Relaxed point defects in PbCa3Sr4S8 (R-3m)

Each is one defect in a periodic cell, named by the atoms that it adds and removes. Nearby atoms may have rearranged, and its site needn't be the most stable one. Unless it was free, the lattice is the bulk crystal's, which may come from another functional.

One interstitial Pb atom (Ca12Pb5S32Sr16, charge +3, atomic moments summing to 0.7 μB), loosely relaxed in r2SCAN+rVV10:
65
Lattice="-8.3329 -4.811 6.7842 0 9.6219 6.7842 -8.3329 4.811 -6.7842" pbc="T T T"
Sr -8.298 2.421 -3.353
Sr -6.241 5.984 -3.387
S -14.524 1.221 -1.66
S -10.473 1.221 -1.66
S -10.253 8.487 -1.715
S -6.193 1.196 -1.637
S -2.139 1.196 -1.637
S -12.498 4.719 -1.603
S -8.373 4.824 -1.601
S -4.166 4.754 -1.619
S -6.321 8.439 -1.633
Ca -6.282 3.59 -0.063
Ca -4.166 0.042 0.019
Pb -16.616 0.054 0.003
Pb -8.381 0.054 0.003
Ca -14.624 3.496 0.007
Ca -10.374 3.495 0.007
Ca -8.298 7.221 -0.018
Ca -10.061 11.097 0.093
Pb -12.498 6.563 0.203
S -12.499 2.405 1.612
S -4.166 2.392 1.586
S -10.417 5.935 1.63
S -6.375 6.019 1.577
S -8.325 9.627 1.612
S -6.212 -1.174 1.679
S -2.12 -1.174 1.68
S -8.326 2.46 1.65
Sr -4.165 4.899 2.917
Sr -8.387 4.843 3.341
Sr -12.499 -2.403 3.39
Sr -8.366 -2.39 3.431
Sr -4.166 -2.342 3.423
Sr -10.423 1.173 3.397
Sr -6.267 1.21 3.358
Sr -2.064 1.209 3.357
Sr -14.588 8.434 3.417
Sr -10.409 8.434 3.417
Sr -6.277 8.438 3.363
Sr -12.499 4.734 3.484
S -6.41 3.678 5.071
S -16.596 7.192 5.093
S -12.498 7.209 5.141
S -8.401 7.193 5.094
S -8.291 0.014 5.183
S -10.344 3.628 5.15
S -4.165 7.133 5.186
Pb -4.165 4.517 6.05
Ca -10.382 -1.221 6.721
Pb -12.499 2.447 6.713
Ca -8.367 2.41 6.765
Ca -14.523 6.027 6.793
Ca -10.473 6.027 6.793
Ca -12.499 9.601 6.799
Ca -6.603 6.285 6.877
S -8.339 -2.351 8.434
S -6.248 1.124 8.414
S -10.289 1.208 8.36
S -12.499 4.84 8.437
S -8.339 4.815 8.396
S -14.543 8.386 8.419
S -10.455 8.386 8.42
S -4.166 4.953 8.545
Sr -8.277 0.032 10.125
Sr -10.388 3.627 10.147

One interstitial Pb atom (Ca12Pb5S32Sr16, charge +1, atomic moments summing to 0.6 μB), relaxed in r2SCAN+rVV10:
65
Lattice="-8.3329 -4.811 6.7842 0 9.6219 6.7842 -8.3329 4.811 -6.7842" pbc="T T T"
Sr -8.324 2.441 -3.402
S -14.557 1.257 -1.656
S -10.462 1.257 -1.654
S -6.215 1.255 -1.66
S -2.141 1.253 -1.658
S -4.177 4.794 -1.662
S -10.145 8.375 -1.734
S -6.28 8.478 -1.653
S -8.326 12.014 -1.664
S -8.34 4.825 -1.629
Ca -12.511 0.027 -0.018
Ca -4.178 0.043 -0.033
Pb -8.36 0.055 -0.018
Ca -10.357 3.549 -0.023
Ca -6.263 3.626 -0.049
Ca -8.267 7.24 -0.024
Ca -10.26 11.009 0.007
Pb -12.507 6.24 0.35
S -4.177 2.434 1.582
S -12.509 2.458 1.581
S -8.339 2.475 1.611
S -6.318 6.021 1.601
S -8.333 9.67 1.586
S -10.217 6.018 1.685
S -12.508 9.727 1.875
Sr -4.175 4.908 3.147
Sr -6.283 1.215 3.335
Sr -2.068 1.217 3.333
Sr -12.511 -2.374 3.372
Sr -8.364 -2.372 3.384
Sr -4.178 -2.371 3.378
Sr -14.591 1.231 3.372
Sr -10.428 1.23 3.374
Sr -12.512 4.808 3.445
Sr -8.347 4.831 3.374
Sr -10.389 8.455 3.414
Sr -6.259 8.467 3.365
S -4.176 -0.103 5.004
S -6.54 3.563 5.051
S -10.407 3.667 5.13
S -12.509 7.244 5.148
S -8.36 7.203 5.122
S -4.176 7.274 5.141
S -8.346 0.014 5.155
Pb -4.177 4.087 6.179
Ca -10.422 -1.185 6.734
Pb -12.509 2.455 6.737
Pb -8.327 -4.757 6.765
Ca -6.328 -1.26 6.761
Ca -8.419 2.428 6.76
Ca -14.564 6.054 6.773
Ca -10.454 6.053 6.776
Ca -6.425 6.198 6.791
S -8.346 -2.335 8.393
S -10.367 1.21 8.383
S -12.51 4.892 8.405
S -8.352 4.858 8.37
S -14.545 8.433 8.401
S -10.475 8.432 8.402
S -6.225 8.432 8.409
S -2.132 8.432 8.408
S -6.467 1.206 8.466
Sr -10.427 3.656 10.148
Sr -8.339 0.021 10.156
Sr -6.295 3.644 10.198

S in place of one Sr atom (Ca12Pb4S33Sr15, charge +2), relaxed in r2SCAN+rVV10:
64
Lattice="-8.3329 -4.811 6.7842 0 9.6219 6.7842 -8.3329 4.811 -6.7842" pbc="T T T"
S -10.442 1.211 -1.656
S -6.223 1.21 -1.658
S -12.501 4.771 -1.66
S -4.165 4.771 -1.658
S -10.389 8.428 -1.66
S -6.277 8.427 -1.657
S -14.528 1.224 -1.637
S -2.137 1.224 -1.636
S -8.333 4.803 -1.606
S -8.332 11.957 -1.634
Ca -10.501 3.554 -0.159
Ca -6.165 3.552 -0.16
Ca -8.335 7.306 -0.158
S -12.447 2.425 1.59
S -4.219 2.426 1.59
S -8.333 9.554 1.591
S -8.333 2.887 1.776
S -9.991 5.757 1.786
S -6.676 5.757 1.784
S -8.33 4.797 2.66
Sr -14.585 1.194 3.335
Sr -2.08 1.194 3.335
Sr -8.333 12.023 3.335
Sr -10.447 1.196 3.438
Sr -6.219 1.196 3.436
Sr -12.514 4.773 3.438
Sr -4.151 4.774 3.436
Sr -14.585 8.411 3.406
Sr -10.398 8.438 3.439
Sr -6.268 8.438 3.438
Sr -2.079 8.411 3.406
S -8.332 0.026 5.152
S -12.47 7.189 5.153
S -4.195 7.19 5.152
S -10.517 3.541 5.273
S -6.149 3.542 5.269
S -8.332 7.32 5.272
Ca -10.406 -1.214 6.774
Ca -6.259 -1.214 6.774
Pb -12.433 2.433 6.8
Ca -8.334 2.401 6.801
Pb -4.228 2.432 6.799
Ca -14.578 6.014 6.775
Ca -10.412 6.002 6.802
Ca -6.252 6.004 6.804
Ca -2.087 6.014 6.774
Pb -8.332 9.535 6.799
Ca -12.505 9.605 6.774
Ca -4.161 9.605 6.773
S -8.333 -2.345 8.407
S -10.396 1.165 8.424
S -6.268 1.165 8.424
S -12.515 4.832 8.426
S -8.332 4.801 8.391
S -4.15 4.832 8.425
S -14.524 8.378 8.407
S -10.45 8.409 8.427
S -6.215 8.409 8.426
S -2.141 8.378 8.406
Sr -12.483 7.198 10.149
Sr -4.182 7.198 10.149
Sr -8.332 0.011 10.15
Sr -8.332 7.202 10.19
Pb -8.332 4.804 13.547

S in place of one Sr atom (Ca12Pb4S33Sr15, charge -2), loosely relaxed in r2SCAN+rVV10:
64
Lattice="-8.3329 -4.811 6.7842 0 9.6219 6.7842 -8.3329 4.811 -6.7842" pbc="T T T"
Sr -6.284 6.009 -3.401
S -14.531 1.204 -1.669
S -10.467 1.19 -1.666
S -2.118 1.224 -1.675
S -12.508 4.721 -1.657
S -8.349 4.75 -1.666
S -4.177 4.743 -1.69
S -6.328 8.444 -1.692
S -8.347 11.965 -1.631
S -10.312 8.303 -1.536
Ca -10.409 3.595 -0.028
Ca -6.225 3.605 0.008
Ca -2.121 3.625 0.01
Ca -8.339 7.171 -0.015
Ca -6.271 10.763 -0.018
Ca -4.15 0.173 0.064
Pb -4.174 7.112 0.072
S -6.397 5.962 1.48
S -12.506 2.368 1.583
S -8.335 2.415 1.603
S -4.163 2.418 1.58
S -8.308 9.587 1.618
S -10.382 5.918 1.657
Sr -10.405 1.189 3.378
Sr -6.198 1.285 3.388
Sr -2.131 1.253 3.389
Sr -12.522 4.775 3.379
Sr -8.244 4.77 3.363
Sr -0.168 4.801 3.388
Sr -6.117 8.216 3.365
Sr -14.589 8.358 3.388
Sr -10.386 8.369 3.356
Sr -8.333 11.984 3.361
S -3.789 6.274 3.93
S -8.312 -0.034 5.116
S -10.374 3.626 5.095
S -8.329 7.12 5.129
S -6.204 10.813 5.093
S -6.342 3.576 5.213
S -12.498 7.194 5.161
S -4.374 7.356 5.639
Ca -8.314 2.377 6.733
Pb -4.17 2.421 6.71
Ca -2.141 5.921 6.674
Ca -10.425 5.969 6.746
Pb -8.284 9.591 6.748
Ca -6.268 -1.206 6.77
Ca -6.346 5.875 6.82
Ca -12.499 9.599 6.757
Pb -0.023 9.606 6.784
S -10.274 1.189 8.215
S -8.348 -2.368 8.401
S -6.332 1.122 8.448
S -8.351 4.796 8.415
S -4.177 4.806 8.441
S -12.498 4.866 8.396
S -14.537 8.376 8.394
S -10.461 8.37 8.392
S -6.206 8.398 8.425
S -2.109 8.389 8.416
Sr -10.403 3.589 10.125
Sr -12.505 7.196 10.149
Sr -4.157 7.201 10.134
Sr -8.324 7.22 10.159

S in place of one Sr atom (Ca12Pb4S33Sr15, charge -4), relaxed in r2SCAN+rVV10:
64
Lattice="-8.3329 -4.811 6.7842 0 9.6219 6.7842 -8.3329 4.811 -6.7842" pbc="T T T"
S -10.407 3.611 -5.058
Sr -6.255 6.012 -3.31
S -6.231 1.182 -1.655
S -2.103 1.177 -1.657
S -4.168 4.652 -1.666
S -8.419 4.76 -1.71
S -6.374 8.483 -1.706
S -14.519 1.203 -1.634
S -10.483 1.203 -1.63
S -12.501 4.746 -1.632
S -8.347 11.949 -1.625
Ca -8.504 7.302 -0.122
Ca -10.408 3.625 0.009
Ca -6.257 3.598 0.009
Ca -2.077 3.593 0.004
Ca -6.266 10.737 0.002
Ca -4.169 0.124 0.098
Pb -4.163 6.851 0.499
S -6.774 5.963 1.255
S -12.498 2.363 1.62
S -8.364 2.406 1.629
S -4.166 2.415 1.576
S -8.349 9.61 1.63
S -6.26 -1.201 1.727
S -14.56 5.959 1.663
S -10.442 5.956 1.666
S -12.501 9.639 1.717
S -4.16 6.087 2.973
Sr -4.166 -2.394 3.38
Sr -6.188 1.303 3.383
Sr -2.147 1.302 3.385
Sr -8.227 4.806 3.355
Sr -0.11 4.806 3.356
Sr -6.085 8.129 3.378
Sr -2.245 8.133 3.374
Sr -14.61 8.364 3.398
Sr -10.387 8.368 3.396
Sr -4.168 11.948 3.394
Sr -8.324 11.978 3.395
Sr -10.411 1.199 3.478
Sr -12.503 4.757 3.45
S -8.242 -0.052 5.071
S -10.295 3.674 5.077
S -6.23 3.657 5.142
S -2.102 3.655 5.143
S -8.322 7.138 5.16
S -12.498 7.207 5.189
S -4.166 7.442 5.68
Ca -8.164 2.497 6.66
Pb -4.167 2.467 6.72
Ca -6.261 -1.186 6.794
Ca -10.402 5.927 6.788
Ca -6.189 6.003 6.773
Ca -2.145 6.002 6.774
Ca -12.501 9.589 6.804
Pb -8.291 9.583 6.793
Pb -0.04 9.583 6.794
S -9.887 1.145 8.029
S -8.306 -2.406 8.413
S -8.317 4.799 8.418
S -12.501 4.896 8.382
S -14.532 8.375 8.435
S -10.47 8.376 8.434
Sr -8.345 7.171 10.178

S in place of one Sr atom (Ca12Pb4S33Sr15, charge +1, atomic moments summing to 0.6 μB), loosely relaxed in r2SCAN+rVV10:
64
Lattice="-8.3329 -4.811 6.7842 0 9.6219 6.7842 -8.3329 4.811 -6.7842" pbc="T T T"
S -14.529 1.223 -1.627
S -10.449 1.209 -1.648
S -6.216 1.209 -1.648
S -2.136 1.224 -1.626
S -12.505 4.765 -1.65
S -8.333 4.802 -1.623
S -4.161 4.765 -1.649
S -10.383 8.432 -1.648
S -6.281 8.432 -1.646
S -8.332 11.957 -1.627
Ca -10.473 3.571 -0.111
Ca -6.194 3.571 -0.111
Ca -8.333 7.267 -0.106
Ca -2.078 3.605 0.004
Ca -6.242 10.819 0.004
S -12.462 2.416 1.597
S -4.204 2.415 1.597
S -8.333 9.572 1.597
S -8.335 2.693 1.693
S -10.187 5.864 1.688
S -6.473 5.869 1.683
S -8.33 4.803 2.399
Sr -8.333 -2.416 3.409
Sr -14.575 1.198 3.354
Sr -10.427 1.215 3.435
Sr -6.24 1.216 3.434
Sr -2.09 1.198 3.353
Sr -12.488 4.777 3.435
Sr -4.178 4.778 3.434
Sr -14.581 8.408 3.409
Sr -10.394 8.41 3.43
Sr -6.272 8.409 3.429
Sr -2.084 8.408 3.41
Sr -8.332 12.011 3.354
S -8.332 0.009 5.17
S -12.479 7.194 5.17
S -4.186 7.194 5.169
S -10.48 3.557 5.262
S -6.185 3.557 5.262
S -8.332 7.294 5.26
Ca -6.254 -1.207 6.788
Pb -12.429 2.438 6.791
Ca -8.334 2.407 6.798
Pb -4.235 2.438 6.789
Ca -10.403 5.998 6.799
Ca -6.262 5.999 6.8
Ca -2.09 6.007 6.787
Pb -8.332 9.532 6.79
Ca -12.497 9.603 6.787
Ca -4.169 9.603 6.787
S -8.333 -2.354 8.417
S -10.389 1.162 8.441
S -6.275 1.162 8.441
S -12.511 4.844 8.44
S -8.332 4.801 8.412
S -4.155 4.842 8.44
S -14.53 8.381 8.418
S -10.457 8.401 8.442
S -6.209 8.401 8.442
S -2.135 8.38 8.418
Sr -8.332 0.004 10.162
Sr -12.489 7.202 10.163
Sr -4.176 7.201 10.162
Pb -8.332 4.801 13.56

S in place of one Sr atom (Ca12Pb4S33Sr15, charge -1, atomic moments summing to 0.6 μB), loosely relaxed in r2SCAN+rVV10:
64
Lattice="-8.3329 -4.811 6.7842 0 9.6219 6.7842 -8.3329 4.811 -6.7842" pbc="T T T"
Sr -6.272 6.01 -3.404
S -14.533 1.217 -1.665
S -10.478 1.209 -1.666
S -2.121 1.193 -1.677
S -12.513 4.741 -1.662
S -4.181 4.735 -1.681
S -8.351 4.779 -1.655
S -6.317 8.443 -1.673
S -10.301 8.343 -1.552
S -8.301 11.98 -1.624
Ca -4.146 0.116 0.048
Ca -10.42 3.61 -0.023
Ca -6.218 3.619 0.03
Ca -2.124 3.604 0.007
Pb -4.196 7.13 0.028
Ca -8.315 7.157 0.003
Ca -10.386 10.771 -0.048
Ca -6.247 10.786 -0.013
S -12.511 2.382 1.582
S -8.34 2.433 1.607
S -4.165 2.378 1.555
S -10.382 5.952 1.64
S -6.345 6 1.556
S -8.342 9.614 1.604
Sr -6.291 8.336 3.322
Sr -10.418 1.194 3.377
Sr -2.135 1.249 3.368
Sr -6.208 1.284 3.378
Sr -12.51 4.782 3.372
Sr -8.264 4.785 3.368
Sr -0.1 4.819 3.386
Sr -14.582 8.39 3.379
Sr -10.429 8.386 3.361
Sr -8.338 12.009 3.381
Sr -4.174 11.997 3.374
S -3.487 5.885 4.079
S -8.328 -0.03 5.121
S -10.38 3.628 5.106
S -8.366 7.135 5.134
S -6.205 10.797 5.107
S -6.357 3.591 5.213
S -12.507 7.197 5.162
S -4.36 7.265 5.373
Ca -8.329 2.384 6.733
Pb -4.219 2.423 6.719
Ca -6.27 -1.198 6.763
Ca -6.374 5.897 6.812
Ca -10.444 5.97 6.761
Ca -12.503 9.607 6.767
Pb -8.321 9.603 6.758
S -10.302 1.183 8.26
S -8.345 -2.355 8.409
S -6.314 1.149 8.431
S -12.509 4.812 8.436
S -8.376 4.787 8.421
S -4.18 4.854 8.394
S -14.537 8.374 8.408
S -10.471 8.369 8.402
S -6.206 8.377 8.38
S -2.119 8.378 8.396
Sr -10.4 3.546 10.149
Sr -4.171 7.216 10.138
Sr -8.333 7.216 10.158
Pb -8.334 4.808 13.562

S in place of one Sr atom (Ca12Pb4S33Sr15, charge -3, atomic moments summing to 0.6 μB), loosely relaxed in r2SCAN+rVV10:
64
Lattice="-8.3329 -4.811 6.7842 0 9.6219 6.7842 -8.3329 4.811 -6.7842" pbc="T T T"
Sr -6.258 6.011 -3.332
S -8.402 4.759 -1.692
S -6.326 8.451 -1.665
S -14.521 1.202 -1.643
S -10.48 1.202 -1.645
S -12.5 4.74 -1.643
S -4.168 4.715 -1.642
S -10.391 8.421 -1.608
S -8.341 11.944 -1.634
Ca -8.445 7.241 -0.089
Ca -10.414 3.611 0
Ca -6.255 3.585 -0.005
Ca -2.08 3.582 -0.007
Ca -6.26 10.756 -0.004
Ca -4.168 0.124 0.067
Pb -4.165 6.97 0.425
S -6.638 5.941 1.337
S -12.503 2.363 1.609
S -8.357 2.409 1.624
S -4.168 2.415 1.561
S -8.34 9.602 1.622
S -14.592 5.944 1.668
S -10.412 5.942 1.666
S -4.13 6.188 3.299
Sr -6.191 1.293 3.381
Sr -2.145 1.291 3.38
Sr -12.501 4.754 3.433
Sr -8.25 4.781 3.376
Sr -0.099 4.785 3.377
Sr -6.147 8.214 3.363
Sr -2.168 8.235 3.366
Sr -14.603 8.37 3.386
Sr -10.394 8.369 3.385
Sr -8.336 11.989 3.379
Sr -4.17 11.996 3.395
Sr -10.412 1.201 3.451
S -8.265 -0.051 5.087
S -10.345 3.638 5.123
S -8.322 7.132 5.148
S -6.228 10.806 5.104
S -2.106 10.81 5.104
S -6.276 3.617 5.17
S -12.501 7.204 5.175
S -4.177 7.41 5.581
Ca -8.217 2.434 6.691
Pb -4.169 2.451 6.714
Ca -6.257 -1.196 6.784
Ca -10.408 5.948 6.776
Ca -6.219 5.967 6.762
Ca -2.122 5.969 6.753
Ca -12.499 9.594 6.789
Pb -8.301 9.59 6.781
Pb -0.032 9.591 6.784
S -10.026 1.128 8.101
S -8.312 -2.402 8.41
S -8.328 4.793 8.406
S -12.498 4.912 8.394
S -14.537 8.382 8.424
S -10.464 8.38 8.426
S -4.166 4.829 8.471
S -6.236 8.409 8.464
S -2.1 8.406 8.464
Sr -8.328 7.181 10.163
Sr -4.168 7.219 10.155

S in place of one Ca atom (Ca11Pb4S33Sr16, charge +2), relaxed in r2SCAN+rVV10:
64
Lattice="-8.3329 -4.811 6.7842 0 9.6219 6.7842 -8.3329 4.811 -6.7842" pbc="T T T"
Sr -12.507 2.371 -3.318
Sr -8.416 2.401 -3.346
S -4.174 4.74 -1.684
S -6.276 8.471 -1.654
S -10.385 1.223 -1.641
S -6.255 1.215 -1.632
S -2.089 1.216 -1.633
S -12.506 4.753 -1.618
S -8.301 4.81 -1.644
S -10.367 8.45 -1.62
S -8.307 11.976 -1.605
Pb -8.288 0.079 -0.06
Ca -14.571 3.579 0.004
Ca -10.442 3.58 0.004
Ca -6.255 3.628 0.021
Ca -2.093 3.629 0.021
Ca -8.359 7.196 -0.004
Pb -4.173 7.184 0.015
Ca -6.336 10.675 0.003
Ca -4.172 -0.041 0.066
S -12.506 2.416 1.638
S -4.174 2.401 1.594
S -8.34 2.461 1.635
S -6.296 5.996 1.632
S -8.313 9.648 1.637
S -10.385 6.014 1.682
Sr -12.506 4.748 3.299
Sr -8.259 -2.41 3.438
Sr -6.247 1.206 3.405
Sr -2.102 1.207 3.404
Sr -14.572 1.273 3.392
Sr -10.441 1.272 3.393
Sr -8.324 4.817 3.389
Sr -4.173 4.788 3.409
Sr -0.023 4.817 3.389
Sr -6.252 8.374 3.409
Sr -2.094 8.373 3.41
Sr -10.373 8.472 3.385
Sr -4.173 11.94 3.513
S -6.291 -3.59 5.146
S -8.378 -0.002 5.141
S -10.403 3.66 5.13
S -6.313 3.64 5.166
S -8.371 7.166 5.177
S -4.174 7.217 5.193
S -12.504 7.487 5.495
Pb -8.391 -4.732 6.725
Ca -8.321 2.384 6.78
Pb -4.174 2.411 6.787
Ca -10.342 5.864 6.788
Ca -6.241 6.014 6.805
Ca -2.107 6.015 6.803
S -12.502 8.992 7.009
S -14.181 8.469 8.169
S -10.827 8.467 8.172
S -8.342 -2.35 8.418
S -10.384 1.185 8.415
S -8.367 4.835 8.422
S -12.506 4.888 8.423
S -6.21 8.382 8.448
S -6.296 1.203 8.466
S -4.172 4.844 8.469
S -2.135 8.38 8.451
Sr -6.305 3.662 10.17

S in place of one Ca atom (Ca11Pb4S33Sr16, charge -2), loosely relaxed in r2SCAN+rVV10:
64
Lattice="-8.3329 -4.811 6.7842 0 9.6219 6.7842 -8.3329 4.811 -6.7842" pbc="T T T"
Sr -8.306 2.443 -3.372
Sr -10.393 6.002 -3.384
Sr -12.488 2.339 -3.261
S -2.14 1.25 -1.624
S -6.157 1.251 -1.61
S -10.255 1.392 -1.637
S -12.483 4.8 -1.628
S -4.154 4.79 -1.63
S -8.301 4.883 -1.579
S -6.299 8.442 -1.626
S -10.37 8.466 -1.631
S -8.329 11.967 -1.62
Pb -16.52 0.025 0.011
Pb -8.415 0.044 0.025
Ca -4.149 0.019 0.036
Ca -14.566 3.608 -0.002
Ca -10.415 3.611 0.014
Ca -6.244 3.631 -0.004
Pb -12.481 7.237 0.025
Ca -8.332 7.247 0.031
Ca -10.408 10.848 0.052
S -4.155 2.442 1.639
S -12.498 2.474 1.601
S -8.355 9.619 1.648
S -8.311 2.503 1.67
S -6.291 6.013 1.673
S -10.373 6.053 1.667
S -6.293 13.166 1.74
Sr -14.542 1.189 3.319
Sr -10.453 1.185 3.291
Sr -12.505 4.717 3.295
Sr -12.49 -2.353 3.351
Sr -8.359 -2.344 3.383
Sr -6.244 1.202 3.405
Sr -16.653 4.82 3.408
Sr -4.168 4.835 3.413
Sr -8.356 4.852 3.416
Sr -2.077 8.443 3.443
Sr -6.271 8.46 3.433
Sr -10.517 8.5 3.58
S -6.393 -3.377 5.103
S -10.373 3.622 5.147
S -8.363 0.071 5.179
S -6.301 3.664 5.155
S -12.354 6.775 5.181
S -8.325 7.185 5.188
S -4.163 7.231 5.192
S -12.86 8.779 5.547
Ca -10.405 -1.189 6.776
Pb -12.505 2.444 6.777
Ca -8.345 2.414 6.781
Ca -14.578 6.08 6.83
Ca -6.232 6.053 6.82
Ca -10.33 5.999 6.886
S -8.336 -2.327 8.437
S -10.371 1.195 8.45
S -6.306 1.203 8.423
S -8.321 4.802 8.414
S -4.164 4.874 8.417
S -10.392 8.353 8.44
S -12.495 4.853 8.473
S -6.149 8.397 8.46
S -2.144 8.396 8.454
Sr -6.27 3.635 10.187

S in place of one Ca atom (Ca11Pb4S33Sr16, charge -4), relaxed in r2SCAN+rVV10:
64
Lattice="-8.3329 -4.811 6.7842 0 9.6219 6.7842 -8.3329 4.811 -6.7842" pbc="T T T"
S -6.431 3.453 -4.599
Sr -10.35 5.994 -3.438
Sr -8.484 2.323 -3.272
Sr -12.507 2.399 -3.318
S -10.471 1.237 -1.581
S -6.183 1.2 -1.572
S -2.161 1.262 -1.63
S -12.456 4.847 -1.642
S -4.147 4.786 -1.588
S -6.276 8.44 -1.609
S -10.355 8.459 -1.645
S -8.374 11.953 -1.638
S -8.348 4.846 -1.55
Ca -4.118 0.004 0.015
Ca -10.458 3.56 0
Ca -6.254 3.603 -0.023
Pb -12.464 7.235 0.031
Ca -8.311 7.246 0.009
Ca -10.362 10.87 0.05
S -12.514 2.423 1.567
S -4.156 2.431 1.633
S -10.338 5.993 1.588
S -8.338 9.595 1.633
S -8.32 2.467 1.65
S -6.281 5.988 1.669
Sr -10.488 1.174 3.281
Sr -12.503 4.664 3.277
Sr -12.493 -2.371 3.401
Sr -14.549 1.198 3.366
Sr -6.254 1.16 3.391
Sr -16.615 4.849 3.43
Sr -8.362 4.817 3.397
Sr -4.142 4.819 3.401
Sr -6.233 8.477 3.383
Sr -10.424 8.429 3.478
Sr -14.458 8.504 3.58
S -6.469 -3.012 4.899
S -12.141 6.747 4.931
S -10.319 3.527 5.139
S -6.281 3.648 5.128
S -8.247 7.155 5.146
S -8.401 0.116 5.159
S -4.146 7.216 5.162
S -13.627 8.911 6.205
Pb -16.048 9.613 6.75
Ca -10.357 -1.217 6.771
Ca -6.247 -1.142 6.776
Ca -8.323 2.411 6.799
Pb -12.477 2.454 6.763
Ca -10.367 5.994 6.767
Ca -6.211 6.03 6.817
Ca -14.338 6.374 6.78
Pb -8.456 9.616 6.783
S -6.281 1.249 8.437
S -8.284 4.794 8.396
S -4.135 4.88 8.439
S -10.496 8.385 8.371
S -6.182 8.416 8.369
S -8.295 -2.265 8.466
S -10.358 1.193 8.459
S -12.446 4.871 8.453
S -2.176 8.382 8.459
Sr -8.483 7.295 10.05
Sr -10.355 3.659 10.229

S in place of one Ca atom (Ca11Pb4S33Sr16, charge +1, atomic moments summing to 0.6 μB), loosely relaxed in r2SCAN+rVV10:
64
Lattice="-8.3329 -4.811 6.7842 0 9.6219 6.7842 -8.3329 4.811 -6.7842" pbc="T T T"
Sr -8.364 2.431 -3.392
Sr -12.506 2.379 -3.314
S -10.34 1.275 -1.679
S -4.173 4.746 -1.687
S -6.241 1.218 -1.621
S -2.104 1.217 -1.618
S -12.507 4.776 -1.628
S -8.302 4.83 -1.646
S -10.37 8.46 -1.626
S -6.296 8.458 -1.648
S -8.318 11.981 -1.609
Pb -8.319 0.096 -0.07
Ca -14.562 3.59 0.006
Ca -10.45 3.59 0.004
Ca -6.258 3.641 0.008
Ca -8.355 7.202 -0.006
Pb -4.174 7.19 0.003
Ca -6.324 10.69 -0.001
Ca -4.174 -0.035 0.062
S -4.175 2.412 1.594
S -8.334 2.474 1.629
S -6.29 6 1.638
S -8.324 9.631 1.625
S -12.505 2.5 1.664
S -10.374 6.034 1.669
Sr -12.506 4.814 3.346
Sr -8.315 -2.381 3.396
Sr -6.254 1.212 3.399
Sr -2.096 1.211 3.398
Sr -14.56 1.281 3.37
Sr -10.45 1.28 3.372
Sr -8.329 4.825 3.384
Sr -4.174 4.794 3.406
Sr -0.017 4.826 3.384
Sr -6.259 8.387 3.41
Sr -2.087 8.386 3.412
Sr -10.392 8.482 3.406
Sr -4.172 11.947 3.496
S -6.336 -3.538 5.109
S -8.377 0.018 5.141
S -10.382 3.647 5.138
S -6.309 3.65 5.159
S -8.361 7.171 5.174
S -4.174 7.217 5.184
S -12.506 7.261 5.298
Pb -8.362 -4.715 6.715
Ca -10.423 -1.17 6.794
Ca -8.322 2.391 6.779
Pb -4.174 2.415 6.799
Ca -10.354 5.881 6.785
Ca -6.243 6.026 6.809
Ca -2.106 6.027 6.808
S -12.502 8.612 7.158
S -14.372 8.403 8.306
S -10.63 8.401 8.319
S -8.347 -2.337 8.414
S -10.39 1.19 8.421
S -8.356 4.819 8.411
S -12.505 4.869 8.427
S -6.21 8.396 8.443
S -2.138 8.396 8.443
S -6.305 1.221 8.455
S -4.174 4.859 8.462
Sr -6.288 3.671 10.192

S in place of one Ca atom (Ca11Pb4S33Sr16, charge -1, atomic moments summing to 0.6 μB), loosely relaxed in r2SCAN+rVV10:
64
Lattice="-8.3329 -4.811 6.7842 0 9.6219 6.7842 -8.3329 4.811 -6.7842" pbc="T T T"
Sr -8.303 2.443 -3.374
Sr -10.406 6.016 -3.383
Sr -12.495 2.364 -3.321
S -10.312 1.352 -1.655
S -6.179 1.243 -1.619
S -2.147 1.242 -1.619
S -12.497 4.78 -1.638
S -4.164 4.777 -1.641
S -8.318 4.86 -1.592
S -10.365 8.465 -1.632
S -6.285 8.462 -1.62
S -8.301 11.979 -1.615
Pb -16.607 -0.001 0.049
Pb -8.389 0.005 0.045
Ca -4.165 0.024 0.022
Ca -14.557 3.617 0.029
Ca -10.437 3.614 0.027
Ca -6.249 3.622 -0.006
Ca -8.328 7.222 0.012
Ca -10.415 10.845 0.022
Ca -6.323 10.803 0.114
S -4.164 2.431 1.631
S -12.499 2.503 1.633
S -8.365 9.6 1.649
S -8.324 2.486 1.656
S -10.373 6.043 1.666
S -6.296 6.003 1.665
S -6.288 13.143 1.679
Sr -12.497 -2.362 3.343
Sr -14.542 1.183 3.311
Sr -10.453 1.185 3.309
Sr -12.499 4.764 3.34
Sr -8.358 -2.364 3.406
Sr -6.255 1.207 3.401
Sr -16.65 4.824 3.407
Sr -8.348 4.829 3.407
Sr -4.165 4.827 3.403
Sr -6.259 8.436 3.44
Sr -2.072 8.434 3.439
Sr -14.563 8.475 3.419
Sr -10.449 8.486 3.447
S -6.343 -3.458 5.127
S -8.344 0.047 5.19
S -10.38 3.653 5.163
S -6.299 3.656 5.153
S -8.357 7.172 5.172
S -4.163 7.225 5.192
S -12.482 6.988 5.265
S -12.572 9.052 5.554
Ca -10.413 -1.19 6.778
Pb -12.5 2.415 6.785
Ca -8.337 2.411 6.79
Pb -4.162 2.418 6.789
Ca -6.244 6.038 6.805
Ca -10.333 5.993 6.902
S -8.338 -2.328 8.437
S -10.366 1.192 8.447
S -6.294 1.226 8.446
S -8.3 4.791 8.43
S -4.165 4.874 8.399
S -6.178 8.397 8.446
S -2.147 8.396 8.444
S -12.497 4.839 8.463
S -10.379 8.337 8.457
